Relaxed structures from a DFT study of an adatom of Si on free-standing monolayer 2H-MoSe2

They can include metastable forms and reference structures, such as a clean host or a free molecule. Learned potentials proposed many of the starting structures, and made any amorphous part.

A slab (Mo36Se72Si, charge +2), relaxed in r2SCAN+rVV10:
109
Lattice="19.822 0 0 -9.911 17.1663 0 0 0 19" pbc="T T F"
Se 6.604 1.911 7.134
Se 9.911 1.909 7.116
Se 13.218 1.911 7.134
Se 4.957 4.763 7.134
Se 8.26 4.768 7.113
Se 11.562 4.768 7.113
Se 14.865 4.763 7.134
Se -3.305 7.622 7.125
Se 0 7.608 7.137
Se 3.305 7.622 7.125
Se 6.609 7.628 7.116
Se 9.911 7.628 7.113
Se 13.213 7.628 7.116
Se -4.962 10.492 7.125
Se -1.655 10.488 7.123
Se 1.655 10.488 7.123
Se 4.962 10.492 7.125
Se 8.264 10.492 7.134
Se 11.558 10.491 7.134
Se -3.322 13.362 7.137
Se 0 13.355 7.123
Se 3.322 13.362 7.137
Se -1.657 16.217 7.125
Se 1.657 16.217 7.125
Se 3.302 1.906 7.172
Se 16.521 1.906 7.172
Se -1.656 4.741 7.166
Se 1.656 4.741 7.166
Se -6.633 13.361 7.166
Se 6.633 13.361 7.166
Se 9.911 13.354 7.172
Se -4.977 16.229 7.166
Se 4.977 16.229 7.166
Se 0 1.873 7.262
Se -8.289 16.229 7.262
Se 8.289 16.229 7.262
Mo 6.617 0.008 8.798
Mo 9.911 0.004 8.779
Mo 13.205 0.008 8.798
Mo 4.969 2.868 8.813
Mo 8.264 2.866 8.779
Mo 11.558 2.866 8.779
Mo 14.853 2.868 8.813
Mo 0 5.708 8.814
Mo 3.316 5.726 8.798
Mo 6.615 5.723 8.779
Mo 9.911 5.722 8.772
Mo 13.207 5.723 8.779
Mo 16.506 5.726 8.798
Mo -1.655 8.579 8.784
Mo 1.655 8.579 8.784
Mo 4.96 8.58 8.779
Mo 8.262 8.575 8.779
Mo 11.56 8.575 8.779
Mo 14.862 8.58 8.779
Mo -3.309 11.443 8.784
Mo 0 11.444 8.778
Mo 3.309 11.443 8.784
Mo 6.61 11.431 8.798
Mo 9.911 11.428 8.813
Mo 13.212 11.431 8.798
Mo -4.967 14.312 8.814
Mo -1.654 14.309 8.784
Mo 1.654 14.309 8.784
Mo 4.968 14.312 8.814
Mo 3.322 0.038 8.859
Mo 16.5 0.038 8.859
Mo 1.694 2.857 8.859
Mo 18.128 2.857 8.859
Mo 8.283 14.27 8.859
Mo 11.539 14.27 8.859
Mo 0 0 8.96
Se 9.911 1.912 10.438
Se 8.268 4.773 10.437
Se 11.554 4.773 10.437
Se -3.311 7.641 10.446
Se 0 7.638 10.449
Se 3.311 7.641 10.446
Se 6.612 7.627 10.438
Se 9.911 7.619 10.437
Se 13.21 7.626 10.438
Se -4.949 10.477 10.446
Se -1.651 10.491 10.438
Se 1.651 10.491 10.439
Se 4.949 10.477 10.446
Se -3.296 13.346 10.449
Se 0 13.35 10.438
Se 3.296 13.346 10.449
Se -1.637 16.213 10.446
Se 1.637 16.213 10.446
Se 3.364 1.942 10.52
Se 6.638 1.917 10.456
Se 13.184 1.917 10.456
Se 16.458 1.942 10.519
Se -1.678 4.807 10.478
Se 1.678 4.807 10.478
Se 4.98 4.789 10.456
Se 14.842 4.789 10.456
Se 8.253 10.458 10.456
Se 11.569 10.458 10.456
Se -6.587 13.309 10.478
Se 6.587 13.309 10.478
Se 9.911 13.282 10.52
Se -4.909 16.216 10.478
Se 4.909 16.216 10.478
Se 0 2.041 10.567
Se -8.143 16.145 10.566
Se 8.143 16.145 10.566
Si 0 -0.001 11.887

A slab (Mo36Se72Si, net moment 2 μB), relaxed in r2SCAN+rVV10:
109
Lattice="19.822 0 0 -9.911 17.1663 0 0 0 19" pbc="T T F"
Se 0.004 1.916 6.69
Se 3.305 1.907 6.699
Se 6.608 1.907 6.698
Se 9.911 1.907 6.698
Se 13.215 1.907 6.699
Se 16.516 1.916 6.69
Se -1.651 4.767 6.702
Se 1.653 4.771 6.698
Se 4.956 4.769 6.698
Se 8.26 4.768 6.698
Se 11.563 4.769 6.697
Se 14.866 4.771 6.698
Se -3.303 7.629 6.701
Se 0 7.63 6.701
Se 3.303 7.63 6.7
Se 6.607 7.629 6.697
Se 9.912 7.629 6.698
Se 13.216 7.63 6.7
Se -4.954 10.49 6.701
Se -1.651 10.49 6.702
Se 1.652 10.49 6.701
Se 4.954 10.488 6.698
Se 8.26 10.49 6.699
Se 11.566 10.488 6.698
Se 6.601 13.344 6.689
Se 9.918 13.344 6.69
Se -6.607 13.352 6.702
Se -3.303 13.351 6.701
Se 0 13.351 6.701
Se 3.305 13.352 6.702
Se -8.249 16.21 6.689
Se -4.952 16.211 6.698
Se -1.651 16.211 6.7
Se 1.649 16.211 6.698
Se 4.947 16.21 6.69
Se 8.259 16.213 6.718
Mo 0.031 0.017 8.345
Mo 16.488 0.017 8.345
Mo 8.26 14.27 8.345
Mo 6.609 0 8.356
Mo 9.911 0 8.356
Mo 1.651 2.864 8.355
Mo 4.957 2.861 8.355
Mo 8.26 2.861 8.355
Mo 11.562 2.862 8.355
Mo 14.868 2.864 8.355
Mo 18.171 2.855 8.356
Mo -3.304 5.722 8.358
Mo 0.002 5.722 8.358
Mo 3.305 5.722 8.356
Mo 6.608 5.722 8.355
Mo 9.912 5.722 8.355
Mo 13.214 5.722 8.356
Mo -4.955 8.583 8.358
Mo -1.651 8.582 8.359
Mo 1.652 8.583 8.358
Mo 4.956 8.582 8.356
Mo 8.26 8.581 8.355
Mo 11.563 8.582 8.356
Mo -6.607 11.443 8.358
Mo -3.303 11.444 8.359
Mo 0.001 11.444 8.359
Mo 3.305 11.443 8.358
Mo 6.605 11.443 8.355
Mo 9.915 11.443 8.354
Mo -4.954 14.306 8.358
Mo -1.651 14.305 8.358
Mo 1.652 14.306 8.358
Mo 4.961 14.308 8.356
Mo 11.558 14.308 8.356
Mo -6.604 17.163 8.355
Mo 3.302 17.163 8.355
Se 0.006 1.909 10.017
Se 3.306 1.908 10.011
Se 6.608 1.908 10.013
Se 9.911 1.908 10.013
Se 13.214 1.908 10.011
Se 16.514 1.909 10.017
Se -1.651 4.765 10.013
Se 1.654 4.769 10.014
Se 4.957 4.768 10.013
Se 8.26 4.768 10.012
Se 11.562 4.768 10.013
Se 14.865 4.769 10.014
Se -3.303 7.629 10.016
Se 0.001 7.629 10.016
Se 3.305 7.629 10.014
Se 6.609 7.628 10.013
Se 9.911 7.628 10.012
Se 13.214 7.629 10.014
Se -4.956 10.49 10.016
Se -1.651 10.49 10.016
Se 1.653 10.49 10.016
Se 4.956 10.488 10.014
Se 8.26 10.488 10.011
Se 11.563 10.488 10.014
Se 6.608 13.346 10.017
Se 9.911 13.346 10.016
Se -6.61 13.353 10.013
Se -3.303 13.352 10.016
Se 0.001 13.352 10.016
Se 3.307 13.353 10.013
Se -8.254 16.215 10.017
Se -4.953 16.213 10.014
Se -1.651 16.213 10.014
Se 1.651 16.213 10.014
Se 4.952 16.215 10.016
Se 8.26 16.212 9.986
Si 8.258 16.213 12.311

A slab (Mo36Se72Si), relaxed in r2SCAN+rVV10:
109
Lattice="19.822 0 0 -9.911 17.1663 0 0 0 19" pbc="T T F"
Se -8.246 16.22 6.94
Se 0.001 1.903 6.976
Se 3.305 1.908 6.961
Se 6.611 1.909 6.955
Se 9.915 1.908 6.959
Se 13.218 1.906 6.97
Se 16.515 1.896 6.981
Se -1.653 4.757 6.976
Se 1.651 4.77 6.962
Se 4.957 4.771 6.958
Se 8.262 4.771 6.959
Se 11.565 4.769 6.964
Se 14.868 4.767 6.97
Se -3.306 7.628 6.97
Se -0.002 7.627 6.966
Se 3.305 7.632 6.962
Se 6.611 7.633 6.964
Se 9.912 7.633 6.969
Se 13.214 7.631 6.97
Se -4.966 10.495 6.975
Se -1.654 10.489 6.965
Se 1.653 10.491 6.963
Se 4.961 10.494 6.969
Se 8.263 10.498 6.979
Se 11.552 10.493 6.98
Se -3.303 13.349 6.961
Se -6.611 13.354 6.975
Se 0.003 13.351 6.962
Se 3.31 13.354 6.969
Se 6.623 13.36 6.984
Se 9.907 13.362 7.026
Se -4.954 16.214 6.961
Se -1.648 16.212 6.958
Se 1.657 16.213 6.964
Se 4.965 16.211 6.979
Se 8.266 16.204 7.027
Mo 3.302 -0.001 8.621
Mo 6.612 0.004 8.613
Mo 9.913 0.001 8.617
Mo 13.213 -0.001 8.63
Mo 16.497 0.004 8.648
Mo 18.164 2.85 8.637
Mo 1.66 2.867 8.621
Mo 4.962 2.863 8.614
Mo 8.261 2.862 8.614
Mo 11.562 2.861 8.621
Mo 14.864 2.863 8.631
Mo -3.304 5.721 8.628
Mo 0.002 5.721 8.624
Mo 3.305 5.723 8.618
Mo 6.609 5.723 8.617
Mo 9.911 5.721 8.621
Mo 13.214 5.721 8.625
Mo -4.956 8.583 8.628
Mo -1.653 8.582 8.624
Mo 1.652 8.583 8.62
Mo 4.957 8.582 8.622
Mo 8.258 8.582 8.63
Mo 11.564 8.58 8.631
Mo -3.303 11.446 8.624
Mo 0 11.443 8.62
Mo 3.303 11.443 8.623
Mo 6.603 11.448 8.636
Mo 9.904 11.423 8.647
Mo 13.202 11.444 8.636
Mo -4.946 14.308 8.62
Mo -1.65 14.305 8.617
Mo 1.652 14.306 8.622
Mo 4.957 14.299 8.636
Mo -8.242 14.369 8.63
Mo -9.847 17.149 8.631
Mo 8.234 14.29 8.688
Se 0.021 1.908 10.28
Se 3.314 1.912 10.276
Se 6.611 1.909 10.271
Se 9.908 1.907 10.275
Se 13.207 1.91 10.285
Se 16.505 1.92 10.3
Se -1.649 4.767 10.285
Se 1.658 4.772 10.28
Se 4.958 4.768 10.273
Se 8.258 4.766 10.275
Se 11.56 4.767 10.28
Se 14.863 4.773 10.286
Se -3.302 7.63 10.284
Se 0.001 7.63 10.28
Se 3.304 7.628 10.276
Se 6.604 7.623 10.28
Se 9.91 7.621 10.284
Se 13.217 7.624 10.285
Se -4.955 10.493 10.284
Se -1.651 10.491 10.279
Se 1.65 10.489 10.278
Se 4.947 10.484 10.287
Se 8.247 10.477 10.3
Se 11.567 10.472 10.299
Se 3.294 13.347 10.287
Se 6.575 13.333 10.317
Se -6.596 13.369 10.279
Se -3.298 13.354 10.279
Se -0.001 13.352 10.276
Se -8.243 16.221 10.328
Se -4.946 16.218 10.276
Se -1.651 16.214 10.272
Se 1.645 16.212 10.28
Se 4.938 16.208 10.3
Se 9.959 13.362 10.36
Se 8.292 16.248 10.361
Si 8.97 14.714 12.06

A slab (Mo36Se72Si, net moment 2 μB), relaxed in r2SCAN+rVV10:
109
Lattice="19.822 0 0 -9.911 17.1663 0 0 0 19" pbc="T T F"
Se -0.005 1.91 6.911
Se 3.306 1.908 6.884
Se 6.607 1.906 6.881
Se 9.909 1.906 6.88
Se 13.21 1.907 6.883
Se 16.51 1.912 6.887
Se -1.654 4.768 6.893
Se 1.655 4.763 6.892
Se 4.953 4.769 6.887
Se 8.256 4.769 6.88
Se 11.56 4.77 6.879
Se 14.865 4.773 6.883
Se -3.302 7.63 6.886
Se 0.002 7.622 6.894
Se 3.304 7.629 6.89
Se 6.605 7.63 6.884
Se 9.908 7.631 6.88
Se 13.215 7.632 6.88
Se -4.952 10.49 6.883
Se -1.648 10.488 6.887
Se 1.655 10.489 6.89
Se 4.956 10.491 6.889
Se 8.257 10.492 6.887
Se 11.564 10.491 6.881
Se -3.3 13.349 6.884
Se 0.004 13.35 6.887
Se 9.911 13.349 6.884
Se -6.606 13.351 6.885
Se 3.311 13.353 6.894
Se 6.613 13.352 6.892
Se -8.25 16.207 6.877
Se -4.954 16.211 6.885
Se -1.65 16.21 6.883
Se 1.653 16.211 6.887
Se 4.956 16.215 6.894
Se 8.254 16.216 6.91
Mo 3.307 0.002 8.542
Mo 6.611 -0.001 8.54
Mo 9.91 0 8.541
Mo 13.211 0.002 8.546
Mo 1.674 2.864 8.547
Mo 4.961 2.859 8.543
Mo 8.259 2.861 8.538
Mo 11.558 2.863 8.537
Mo 14.855 2.868 8.541
Mo 3.304 5.723 8.548
Mo 6.608 5.723 8.541
Mo 9.909 5.723 8.536
Mo 13.21 5.725 8.537
Mo 16.515 5.725 8.546
Mo -4.956 8.584 8.54
Mo -1.651 8.582 8.546
Mo 1.654 8.582 8.548
Mo 4.957 8.582 8.545
Mo 8.258 8.582 8.541
Mo 11.562 8.583 8.537
Mo -6.605 11.442 8.54
Mo -3.301 11.443 8.542
Mo 0.002 11.443 8.545
Mo 3.306 11.443 8.548
Mo 6.606 11.443 8.548
Mo 9.915 11.44 8.542
Mo -4.951 14.302 8.541
Mo -1.65 14.304 8.542
Mo 1.653 14.305 8.546
Mo 8.268 14.286 8.546
Mo 11.562 14.301 8.542
Mo -9.888 17.151 8.54
Mo 16.499 0.028 8.556
Mo 18.135 2.865 8.556
Mo 0 5.715 8.554
Mo 4.962 14.309 8.554
Se -0.037 1.89 10.246
Se 3.321 1.908 10.209
Se 6.613 1.906 10.198
Se 9.908 1.909 10.196
Se 13.203 1.913 10.2
Se 16.489 1.924 10.219
Se -1.661 4.776 10.209
Se 1.657 4.769 10.21
Se 4.96 4.768 10.2
Se 8.26 4.769 10.195
Se 11.559 4.771 10.194
Se 14.855 4.776 10.2
Se -3.307 7.633 10.201
Se 0 7.628 10.205
Se 3.306 7.63 10.205
Se 6.61 7.628 10.201
Se 9.911 7.628 10.195
Se 13.212 7.631 10.195
Se -4.955 10.49 10.198
Se -1.651 10.49 10.202
Se 1.653 10.49 10.204
Se 4.956 10.488 10.205
Se 8.262 10.486 10.2
Se 11.566 10.486 10.198
Se -6.604 13.348 10.197
Se -3.301 13.35 10.2
Se 6.61 13.347 10.21
Se 9.919 13.337 10.208
Se 0.001 13.351 10.202
Se 3.305 13.352 10.205
Se -8.244 16.203 10.204
Se -4.951 16.211 10.197
Se -1.651 16.212 10.198
Se 1.647 16.214 10.202
Se 4.945 16.216 10.209
Se 8.256 16.254 10.248
Si 19.044 0.463 12.123

A slab (Mo36Se72Si), relaxed in r2SCAN+rVV10:
109
Lattice="19.822 0 0 -9.911 17.1663 0 0 0 19" pbc="T T F"
Se -8.25 16.218 6.938
Se -0.004 1.9 6.974
Se 3.302 1.906 6.959
Se 6.607 1.907 6.954
Se 9.911 1.906 6.96
Se 13.214 1.904 6.97
Se 16.511 1.893 6.98
Se -1.658 4.754 6.975
Se 1.646 4.767 6.96
Se 4.953 4.769 6.957
Se 8.258 4.768 6.96
Se 11.56 4.766 6.965
Se 14.864 4.764 6.97
Se -3.311 7.625 6.969
Se -0.007 7.625 6.965
Se 3.301 7.629 6.961
Se 6.607 7.63 6.964
Se 9.908 7.63 6.97
Se 13.21 7.628 6.97
Se -4.97 10.492 6.975
Se -1.659 10.486 6.965
Se 1.649 10.488 6.962
Se 4.957 10.491 6.967
Se 8.259 10.495 6.978
Se 11.547 10.49 6.98
Se -3.307 13.347 6.961
Se -0.001 13.348 6.961
Se -6.615 13.351 6.974
Se 3.305 13.352 6.968
Se 6.618 13.357 6.982
Se 9.903 13.359 7.024
Se -4.957 16.211 6.959
Se -1.652 16.21 6.957
Se 1.653 16.211 6.964
Se 4.96 16.209 6.978
Se 8.262 16.201 7.024
Mo 6.608 0.001 8.613
Mo 16.493 0.001 8.647
Mo 18.16 2.847 8.636
Mo 1.655 2.864 8.619
Mo 4.957 2.86 8.612
Mo 8.257 2.859 8.615
Mo 11.558 2.859 8.622
Mo 14.86 2.86 8.631
Mo -0.002 5.718 8.623
Mo 3.301 5.721 8.616
Mo 6.605 5.72 8.617
Mo 9.907 5.718 8.622
Mo 13.21 5.719 8.625
Mo 16.514 5.718 8.628
Mo -1.657 8.58 8.623
Mo 1.647 8.58 8.619
Mo 4.953 8.58 8.621
Mo 8.253 8.579 8.629
Mo 11.559 8.577 8.631
Mo 14.861 8.58 8.628
Mo -3.308 11.444 8.623
Mo -0.004 11.441 8.619
Mo 3.298 11.441 8.622
Mo 6.599 11.445 8.635
Mo 9.899 11.421 8.647
Mo 13.198 11.441 8.636
Mo -4.951 14.306 8.619
Mo -1.654 14.303 8.616
Mo 1.648 14.304 8.621
Mo 4.952 14.297 8.635
Mo -8.246 14.367 8.628
Mo -9.851 17.147 8.628
Mo -6.613 17.163 8.619
Mo -0.003 17.164 8.617
Mo 3.298 17.162 8.63
Mo 8.229 14.288 8.685
Se 0.017 1.905 10.278
Se 3.309 1.909 10.274
Se 6.606 1.906 10.271
Se 9.904 1.905 10.275
Se 13.204 1.907 10.285
Se 16.501 1.917 10.299
Se -1.653 4.764 10.284
Se 1.653 4.769 10.278
Se 4.953 4.765 10.272
Se 8.254 4.763 10.275
Se 11.556 4.764 10.28
Se 14.86 4.77 10.286
Se -3.306 7.628 10.284
Se -0.003 7.627 10.279
Se 3.299 7.626 10.275
Se 6.599 7.621 10.279
Se 9.906 7.619 10.285
Se 13.213 7.622 10.286
Se -4.959 10.491 10.284
Se -1.655 10.488 10.279
Se 1.645 10.486 10.277
Se 4.942 10.481 10.286
Se 8.243 10.475 10.299
Se 11.563 10.47 10.299
Se -0.005 13.349 10.275
Se 3.29 13.344 10.286
Se 6.571 13.33 10.315
Se -6.6 13.367 10.278
Se -3.302 13.352 10.278
Se -8.247 16.219 10.326
Se -4.951 16.216 10.274
Se -1.656 16.212 10.272
Se 1.641 16.209 10.28
Se 4.935 16.205 10.299
Se 9.953 13.362 10.358
Se 8.289 16.244 10.358
Si 8.971 14.717 12.062

A slab (Mo36Se72Si, charge +1, net moment 1 μB), relaxed in r2SCAN+rVV10:
109
Lattice="19.822 0 0 -9.911 17.1663 0 0 0 19" pbc="T T F"
Se 0.005 1.888 7.096
Se 3.305 1.901 7.075
Se 6.607 1.907 7.056
Se 9.91 1.906 7.052
Se 13.215 1.903 7.063
Se 16.516 1.895 7.081
Se -1.649 4.754 7.071
Se 1.654 4.764 7.065
Se 4.956 4.767 7.058
Se 8.258 4.768 7.052
Se 11.562 4.767 7.05
Se 14.868 4.766 7.056
Se -3.303 7.629 7.058
Se 0.004 7.628 7.062
Se 3.309 7.633 7.066
Se 6.608 7.632 7.067
Se 9.908 7.631 7.062
Se 13.214 7.631 7.055
Se -4.966 10.5 7.071
Se -1.651 10.494 7.062
Se 1.664 10.497 7.073
Se 4.97 10.5 7.092
Se 8.255 10.497 7.094
Se 11.551 10.494 7.081
Se -6.621 13.365 7.096
Se -3.306 13.355 7.064
Se 0.006 13.354 7.066
Se 3.319 13.359 7.092
Se -8.259 16.212 7.098
Se -4.96 16.216 7.075
Se -1.652 16.213 7.058
Se 1.655 16.211 7.067
Se 4.96 16.205 7.094
Se 6.639 13.369 7.166
Se 9.891 13.369 7.176
Se 8.264 16.186 7.176
Mo 3.311 0.004 8.75
Mo 6.612 0.005 8.72
Mo 9.909 0.003 8.716
Mo 13.205 0.005 8.734
Mo 1.662 2.867 8.735
Mo 4.962 2.862 8.72
Mo 8.26 2.861 8.711
Mo 11.559 2.863 8.712
Mo 14.859 2.867 8.723
Mo 18.168 2.853 8.742
Mo 0.003 5.721 8.722
Mo 3.307 5.722 8.72
Mo 6.609 5.718 8.716
Mo 9.911 5.717 8.712
Mo 13.213 5.721 8.71
Mo 16.517 5.721 8.717
Mo -1.652 8.583 8.717
Mo 1.654 8.583 8.723
Mo 4.958 8.578 8.733
Mo 8.259 8.572 8.734
Mo 11.565 8.573 8.723
Mo 14.865 8.582 8.717
Mo -3.303 11.447 8.721
Mo 0.001 11.446 8.723
Mo 3.309 11.447 8.744
Mo 13.207 11.446 8.741
Mo -4.945 14.311 8.734
Mo -1.65 14.308 8.72
Mo 1.649 14.309 8.733
Mo 16.484 0.016 8.764
Mo 6.609 11.43 8.776
Mo 9.907 11.405 8.763
Mo -8.24 14.344 8.783
Mo 4.943 14.313 8.775
Mo -9.868 17.162 8.784
Mo 8.26 14.306 8.874
Se 0.02 1.941 10.406
Se 3.322 1.924 10.393
Se 6.616 1.912 10.376
Se 9.908 1.912 10.371
Se 13.2 1.922 10.381
Se 16.495 1.944 10.403
Se -1.653 4.776 10.382
Se 1.658 4.78 10.383
Se 4.961 4.769 10.376
Se 8.262 4.763 10.371
Se 11.561 4.767 10.369
Se 14.86 4.778 10.375
Se -3.304 7.629 10.374
Se -0.002 7.63 10.377
Se 3.301 7.623 10.382
Se 6.606 7.611 10.385
Se 9.917 7.609 10.381
Se 13.22 7.618 10.375
Se 8.257 10.445 10.423
Se -4.949 10.485 10.381
Se -1.652 10.488 10.377
Se 1.645 10.486 10.387
Se 4.938 10.464 10.412
Se 11.583 10.451 10.403
Se 3.272 13.349 10.412
Se -6.567 13.351 10.406
Se -3.29 13.35 10.383
Se -0.007 13.352 10.382
Se -4.931 16.219 10.393
Se -1.648 16.216 10.377
Se 1.635 16.22 10.385
Se 4.915 16.233 10.422
Se 6.533 13.309 10.478
Se 10.013 13.29 10.479
Se -8.218 16.235 10.452
Se 8.257 16.33 10.481
Si 8.517 14.449 11.95

A slab (Mo36Se72Si, charge +2), relaxed in HSE06:
109
Lattice="19.6876 0 0 -9.8438 17.05 0 0 0 19" pbc="T T F"
Se 6.559 1.898 7.134
Se 9.844 1.896 7.116
Se 13.13 1.898 7.134
Se 4.923 4.731 7.134
Se 8.204 4.736 7.113
Se 11.484 4.736 7.113
Se 14.765 4.731 7.134
Se -3.282 7.571 7.125
Se 0 7.556 7.138
Se 3.282 7.572 7.125
Se 6.565 7.577 7.116
Se 9.844 7.577 7.113
Se 13.124 7.577 7.117
Se -4.928 10.422 7.125
Se -1.644 10.417 7.123
Se 1.644 10.417 7.123
Se 4.928 10.422 7.125
Se 8.208 10.421 7.134
Se 11.48 10.421 7.134
Se -3.3 13.272 7.138
Se 0 13.265 7.123
Se 3.3 13.272 7.138
Se -1.645 16.106 7.125
Se 1.646 16.106 7.125
Se 3.278 1.893 7.174
Se 16.41 1.893 7.174
Se -1.645 4.708 7.167
Se 1.645 4.708 7.167
Se -6.589 13.271 7.167
Se 6.589 13.271 7.167
Se 9.844 13.265 7.174
Se -4.944 16.12 7.167
Se 4.944 16.12 7.167
Se 0 1.857 7.266
Se -8.236 16.121 7.266
Se 8.236 16.121 7.266
Mo 6.572 0.007 8.791
Mo 9.844 0.004 8.772
Mo 13.116 0.007 8.792
Mo 4.935 2.849 8.806
Mo 8.208 2.847 8.772
Mo 11.48 2.847 8.772
Mo 14.753 2.849 8.806
Mo 0 5.669 8.808
Mo 3.293 5.688 8.791
Mo 6.57 5.685 8.772
Mo 9.844 5.683 8.764
Mo 13.118 5.685 8.772
Mo 16.396 5.688 8.792
Mo -1.643 8.521 8.777
Mo 1.644 8.521 8.777
Mo 4.926 8.523 8.772
Mo 8.206 8.518 8.772
Mo 11.483 8.518 8.772
Mo 14.763 8.523 8.773
Mo -3.286 11.366 8.777
Mo 0 11.367 8.772
Mo 3.286 11.366 8.777
Mo 6.564 11.355 8.792
Mo 9.844 11.352 8.806
Mo 13.124 11.355 8.792
Mo -4.934 14.215 8.808
Mo -1.642 14.212 8.777
Mo 1.643 14.212 8.777
Mo 4.934 14.215 8.808
Mo 3.299 0.037 8.854
Mo 16.389 0.038 8.855
Mo 1.682 2.838 8.855
Mo 18.006 2.838 8.855
Mo 8.227 14.174 8.855
Mo 11.461 14.174 8.855
Mo 0 0 8.961
Se 6.594 1.904 10.441
Se 9.844 1.899 10.424
Se 13.095 1.904 10.441
Se 8.212 4.741 10.422
Se 11.476 4.741 10.422
Se 4.946 4.758 10.441
Se 14.742 4.758 10.442
Se -3.288 7.591 10.433
Se 0 7.588 10.435
Se 3.289 7.591 10.432
Se 6.567 7.575 10.424
Se 9.844 7.568 10.422
Se 13.121 7.576 10.424
Se -4.914 10.407 10.432
Se -1.639 10.42 10.425
Se 1.639 10.42 10.425
Se 4.915 10.406 10.432
Se 8.197 10.388 10.442
Se 11.491 10.388 10.442
Se -3.272 13.256 10.435
Se 0 13.259 10.425
Se 3.273 13.256 10.435
Se -1.626 16.103 10.432
Se 1.626 16.103 10.432
Se 3.344 1.93 10.506
Se 16.345 1.93 10.507
Se -1.667 4.777 10.466
Se 1.668 4.776 10.465
Se -6.541 13.218 10.465
Se 6.541 13.217 10.465
Se 9.844 13.19 10.507
Se -4.873 16.106 10.465
Se 4.874 16.106 10.465
Se 0.001 2.032 10.555
Se -8.084 16.034 10.555
Se 8.084 16.034 10.555
Si 0 0 11.887

A slab (Mo36Se72Si, net moment 2 μB), relaxed in HSE06:
109
Lattice="19.6876 0 0 -9.8438 17.05 0 0 0 19" pbc="T T F"
Se 0.003 1.902 6.689
Se 3.281 1.894 6.696
Se 6.563 1.894 6.693
Se 9.844 1.894 6.693
Se 13.125 1.894 6.696
Se 16.404 1.902 6.689
Se -1.64 4.735 6.699
Se 1.641 4.738 6.695
Se 4.922 4.736 6.694
Se 8.203 4.736 6.693
Se 11.485 4.736 6.694
Se 14.765 4.738 6.695
Se -3.281 7.578 6.697
Se 0 7.578 6.697
Se 3.281 7.578 6.696
Se 6.562 7.578 6.694
Se 9.844 7.578 6.694
Se 13.126 7.578 6.696
Se -4.922 10.42 6.697
Se -1.64 10.419 6.698
Se 1.64 10.42 6.697
Se 4.92 10.418 6.695
Se 8.203 10.42 6.696
Se 11.486 10.418 6.695
Se -6.564 13.262 6.699
Se -3.281 13.26 6.697
Se 0 13.26 6.697
Se 3.282 13.262 6.699
Se 6.557 13.255 6.689
Se 9.849 13.255 6.689
Se -8.195 16.101 6.689
Se -4.92 16.102 6.695
Se -1.641 16.101 6.695
Se 1.638 16.102 6.695
Se 4.914 16.101 6.689
Se 8.203 16.103 6.716
Mo 0.028 0.016 8.34
Mo 6.563 0 8.345
Mo 9.843 0 8.345
Mo 16.379 0.016 8.34
Mo 1.64 2.845 8.345
Mo 4.923 2.842 8.344
Mo 8.203 2.841 8.343
Mo 11.483 2.842 8.344
Mo 14.767 2.845 8.345
Mo 18.047 2.836 8.347
Mo -3.282 5.684 8.347
Mo 0.001 5.684 8.347
Mo 3.282 5.684 8.345
Mo 6.563 5.683 8.343
Mo 9.844 5.683 8.343
Mo 13.124 5.684 8.345
Mo -4.921 8.525 8.347
Mo -1.64 8.524 8.347
Mo 1.64 8.525 8.347
Mo 4.922 8.524 8.345
Mo 8.203 8.523 8.344
Mo 11.484 8.524 8.345
Mo -6.563 11.365 8.347
Mo -3.281 11.367 8.347
Mo 0 11.367 8.347
Mo 3.282 11.365 8.347
Mo 6.559 11.366 8.345
Mo 9.847 11.366 8.345
Mo -4.921 14.209 8.347
Mo -1.641 14.208 8.346
Mo 1.64 14.209 8.347
Mo 4.927 14.211 8.347
Mo 8.203 14.176 8.34
Mo 11.48 14.211 8.347
Mo -6.56 17.047 8.345
Mo 3.279 17.047 8.345
Se 0.005 1.898 10.001
Se 3.284 1.895 9.994
Se 6.563 1.895 9.994
Se 9.843 1.895 9.994
Se 13.123 1.895 9.994
Se 16.401 1.898 10.001
Se -1.64 4.734 9.996
Se 1.643 4.738 9.997
Se 4.923 4.736 9.994
Se 8.203 4.736 9.993
Se 11.483 4.736 9.994
Se 14.764 4.738 9.996
Se -3.281 7.577 9.997
Se 0 7.578 9.997
Se 3.282 7.577 9.995
Se 6.563 7.577 9.994
Se 9.843 7.577 9.994
Se 13.125 7.577 9.996
Se -4.922 10.419 9.997
Se -1.64 10.419 9.997
Se 1.641 10.419 9.997
Se 4.922 10.417 9.996
Se 8.203 10.417 9.994
Se 11.485 10.417 9.997
Se -6.564 13.262 9.996
Se -3.281 13.261 9.997
Se 0 13.261 9.997
Se 3.283 13.262 9.995
Se 6.562 13.255 10.001
Se 9.844 13.255 10.001
Se -8.198 16.105 10.001
Se -4.919 16.103 9.996
Se -1.641 16.103 9.995
Se 1.638 16.103 9.996
Se 4.916 16.105 10
Se 8.203 16.103 9.973
Si 8.2 16.108 12.311
